Relaxed surfaces of MgGeO3 (R-3)

Miller indices refer to the conventional cell with roughly a = 4.9 Å, c = 13.7 Å. A slab's termination, or an adsorbate's site, needn't be the most stable one. Unless it was free, the lattice is the bulk crystal's, which may come from another functional.

A (0001) slab (6 Ge, 6 Mg and 18 O atoms), relaxed in r2SCAN:
30
Lattice="4.9428 0 0 -2.4714 4.2806 0 0 0 27.3774" pbc="T T F"
Mg 0 0 7.673
O 1.858 0.029 8.019
O 3.989 1.595 8.019
O 1.567 2.657 8.019
Ge 0 2.854 8.965
Ge 2.471 1.427 9.152
O 0.848 1.58 10.143
O -1.527 2.757 10.143
O 0.68 4.225 10.143
Mg 0 0 11.075
Mg 0 2.854 11.734
O 1.5 0.103 12.627
O 4.103 1.247 12.627
O 1.811 2.93 12.627
Ge 2.471 1.427 13.502
Ge 0 0 13.875
O 3.311 0.18 14.751
O 0.972 1.323 14.751
O 3.132 2.777 14.751
Mg 0 2.854 15.644
Mg 2.471 1.427 16.303
O -0.68 1.482 17.234
O 1.527 2.951 17.234
O -0.848 4.128 17.234
Ge 0 0 18.225
Ge 0 2.854 18.413
O 0.613 1.398 19.358
O -1.567 3.051 19.358
O 0.954 4.112 19.358
Mg 2.471 1.427 19.705

A (10-17) slab (12 Ge, 12 Mg and 36 O atoms), relaxed in r2SCAN:
60
Lattice="4.9428 0 0 -2.4714 10.9894 0 0 0 25.6844" pbc="T T F"
O -1.457 8.359 7.277
O 0.885 9.37 7.585
Mg 2.503 0.076 7.91
O 0.615 0.033 8.243
Ge -0.072 7.867 8.348
O -0.477 6.093 8.455
Ge 2.478 9.267 8.46
O 3.375 1.504 8.88
O 1.616 7.66 9.169
Mg 2.673 6.025 9.342
O 0.851 2.571 9.377
Mg -0.01 4.343 9.398
O -0.969 8.759 9.703
Ge -0.03 0.907 9.831
O 3.075 4.077 10.03
O 1.752 10.137 10.128
Ge 2.44 2.3 10.266
O 1.577 0.672 10.826
O 0.997 5.376 10.757
Mg 2.456 8.288 11.078
Mg -0.008 9.869 11.064
O 3.323 6.419 11.236
O 3.954 1.724 11.306
Ge 2.465 4.755 11.828
O 0.666 7.958 11.925
O 1.821 3.029 11.992
Ge 0.013 6.222 12.097
O -1.502 9.295 12.507
O -0.835 4.539 12.671
Mg -0.01 2.693 12.804
Mg 2.481 1.198 12.88
O 0.835 10.341 13.014
O 1.502 5.585 13.178
Ge -0.013 8.658 13.587
O 0.651 0.862 13.692
O -0.666 6.922 13.759
Ge 2.478 10.125 13.856
O 3.46 2.167 14.378
O 1.62 8.461 14.448
Mg 0.008 5.011 14.62
Mg 2.487 6.592 14.607
O 0.895 3.218 14.859
O -0.997 9.504 14.927
Ge 0.032 1.591 15.419
O 3.191 4.743 15.556
O 1.868 10.802 15.655
Ge 2.502 2.983 15.853
O 0.969 6.121 15.982
O 1.621 1.319 16.307
Mg 2.269 8.855 16.343
Mg 0.01 10.537 16.287
O -1.616 7.22 16.515
O 4.039 2.387 16.805
Ge 2.465 5.613 17.225
O 0.477 8.787 17.229
Ge 0.072 7.013 17.336
O 1.856 3.858 17.442
Mg -0.032 3.815 17.774
O -0.885 5.51 18.1
O 1.457 6.521 18.407

A (10-14) slab (8 Ge, 8 Mg and 24 O atoms), relaxed in r2SCAN:
40
Lattice="4.9428 0 0 0 7.3199 0 0 0 24.7776" pbc="T T F"
O 0.996 6.056 7.203
O 1.955 3.508 7.798
O 3.304 7.019 7.852
Ge 2.359 5.27 8.121
Mg 2.449 1.481 8.238
Mg 0.175 3.195 8.631
Ge 4.909 6.601 8.573
O 0.598 1.086 8.819
O 4.06 4.863 8.809
O 1.465 5.754 9.654
O 3.453 2.188 9.821
O 4.275 6.918 10.463
O 0.836 3.082 10.565
Ge 4.922 1.306 10.704
Mg 0 4.924 10.899
Mg 2.475 6.427 11.232
Ge 2.473 2.664 11.349
O 1.618 0.914 11.501
O 3.135 4.388 11.616
O 3.96 1.783 12.231
O 0.983 5.537 12.546
O 1.808 2.932 13.162
O 3.324 6.406 13.276
Ge 2.47 4.656 13.429
Mg 2.467 0.893 13.546
Mg 0 2.396 13.879
Ge 0.021 6.014 14.074
O 4.107 4.238 14.213
O 0.667 0.402 14.315
O 1.49 5.132 14.957
O 3.478 1.566 15.124
O 0.883 2.457 15.969
O 4.345 6.234 15.959
Mg 4.768 4.125 16.146
Ge 0.034 0.719 16.205
Mg 2.494 5.839 16.54
Ge 2.584 2.05 16.657
O 1.639 0.301 16.926
O 2.988 3.812 16.98
O 3.947 1.264 17.575
